Relaxed structures: Zr2AgIn

Films of Zr2AgIn with (110) faces were cut to different thicknesses. Each has the bulk's composition, and bare surfaces. The in-plane lattice was held at the bulk's, and all atoms relaxed.

Zr2AgIn (P4/mmm), relaxed in r2SCAN+rVV10:
{"group": "P4/mmm", "cell": {"a": 3.124, "c": 8.419}, "sites": [["Ag", "1c", 0.5, 0.5, 0], ["In", "1d", 0.5, 0.5, 0.5], ["Zr", "2g", 0, 0, 0.2406]]}

The (110) surface of Zr2AgIn (P4/mmm), 4.4 Å film, relaxed in r2SCAN:
8
Lattice="8.451 0 0 0 4.4369 0 0 0 15.1923" pbc="T T F"
In 4.226 0 6.359
Zr 2.139 2.218 6.534
Zr 6.312 2.218 6.534
Ag 0 0 6.74
Ag 0 2.218 8.453
Zr 2.139 0 8.658
Zr 6.312 0 8.658
In 4.226 2.218 8.834

The (110) surface of Zr2AgIn (P4/mmm), 4.4 Å film, relaxed in PBEsol:
8
Lattice="8.376 0 0 0 4.3838 0 0 0 15.1923" pbc="T T F"
In 4.188 0 6.378
Zr 2.1 2.192 6.553
Zr 6.276 2.192 6.553
Ag 0 0 6.731
Ag 0 2.192 8.461
Zr 2.1 0 8.639
Zr 6.276 0 8.639
In 4.188 2.192 8.814

The (110) surface of Zr2AgIn (P4/mmm), 4.4 Å film, relaxed in r2SCAN+rVV10:
8
Lattice="8.4185 0 0 0 4.4175 0 0 0 15.1923" pbc="T T F"
In 4.209 0 6.365
Zr 2.127 2.209 6.528
Zr 6.292 2.209 6.528
Ag 0 0 6.741
Ag 0 2.209 8.451
Zr 2.127 0 8.665
Zr 6.292 0 8.665
In 4.209 2.209 8.827

The (110) surface of Zr2AgIn (P4/mmm), 6.6 Å film, relaxed in r2SCAN:
12
Lattice="8.451 0 0 0 4.4369 0 0 0 17.3846" pbc="T T F"
In 4.226 0 6.303
Ag 0 0 6.644
Zr 2.053 2.218 6.57
Zr 6.398 2.218 6.57
Zr 2.114 0 8.692
Zr 6.337 0 8.692
Ag 0 2.218 8.692
In 4.226 2.218 8.692
Ag 0 0 10.741
Zr 2.053 2.218 10.815
Zr 6.398 2.218 10.815
In 4.226 0 11.082

The (110) surface of Zr2AgIn (P4/mmm), 6.6 Å film, relaxed in PBEsol:
12
Lattice="8.376 0 0 0 4.3838 0 0 0 17.3846" pbc="T T F"
In 4.188 0 6.324
Zr 2.026 2.192 6.597
Zr 6.35 2.192 6.597
Ag 0 0 6.673
Zr 2.093 0 8.692
Zr 6.283 0 8.692
Ag 0 2.192 8.692
In 4.188 2.192 8.692
Ag 0 0 10.712
Zr 2.026 2.192 10.787
Zr 6.35 2.192 10.787
In 4.188 0 11.06

The (110) surface of Zr2AgIn (P4/mmm), 6.6 Å film, relaxed in r2SCAN+rVV10:
12
Lattice="8.4185 0 0 0 4.4175 0 0 0 17.3846" pbc="T T F"
In 4.209 0 6.31
Zr 2.041 2.209 6.563
Zr 6.377 2.209 6.563
Ag 0 0 6.654
Zr 2.105 0 8.692
Zr 6.313 0 8.692
Ag 0 2.209 8.692
In 4.209 2.209 8.692
Ag 0 0 10.731
Zr 2.041 2.209 10.822
Zr 6.377 2.209 10.822
In 4.209 0 11.075

The (110) surface of Zr2AgIn (P4/mmm), 8.8 Å film, relaxed in r2SCAN:
16
Lattice="8.451 0 0 0 4.4369 0 0 0 19.5768" pbc="T T F"
In 4.226 0 6.28
Zr 2.017 2.218 6.514
Zr 6.434 2.218 6.514
Ag 0 0 6.691
In 4.226 2.218 8.595
Zr 2.096 0 8.704
Zr 6.355 0 8.704
Ag 0 2.218 8.684
Ag 0 0 10.893
Zr 2.096 2.218 10.873
Zr 6.355 2.218 10.873
In 4.226 0 10.982
Ag 0 2.218 12.886
Zr 2.017 0 13.063
Zr 6.434 0 13.063
In 4.226 2.218 13.297

The (110) surface of Zr2AgIn (P4/mmm), 8.8 Å film, relaxed in PBEsol:
16
Lattice="8.376 0 0 0 4.3838 0 0 0 19.5768" pbc="T T F"
In 4.188 0 6.322
Zr 1.98 2.192 6.557
Zr 6.396 2.192 6.557
Ag 0 0 6.724
In 4.188 2.192 8.604
Zr 2.075 0 8.719
Zr 6.301 0 8.719
Ag 0 2.192 8.71
Ag 0 0 10.867
Zr 2.075 2.192 10.857
Zr 6.301 2.192 10.857
In 4.188 0 10.972
Ag 0 2.192 12.853
Zr 1.98 0 13.02
Zr 6.396 0 13.02
In 4.188 2.192 13.255

The (110) surface of Zr2AgIn (P4/mmm), 8.8 Å film, relaxed in r2SCAN+rVV10:
16
Lattice="8.4185 0 0 0 4.4175 0 0 0 19.5768" pbc="T T F"
In 4.209 0 6.293
Zr 2.003 2.209 6.512
Zr 6.416 2.209 6.512
Ag 0 0 6.706
In 4.209 2.209 8.595
Zr 2.089 0 8.707
Zr 6.329 0 8.707
Ag 0 2.209 8.695
Ag 0 0 10.882
Zr 2.089 2.209 10.87
Zr 6.329 2.209 10.87
In 4.209 0 10.982
Ag 0 2.209 12.87
Zr 2.003 0 13.065
Zr 6.416 0 13.065
In 4.209 2.209 13.284
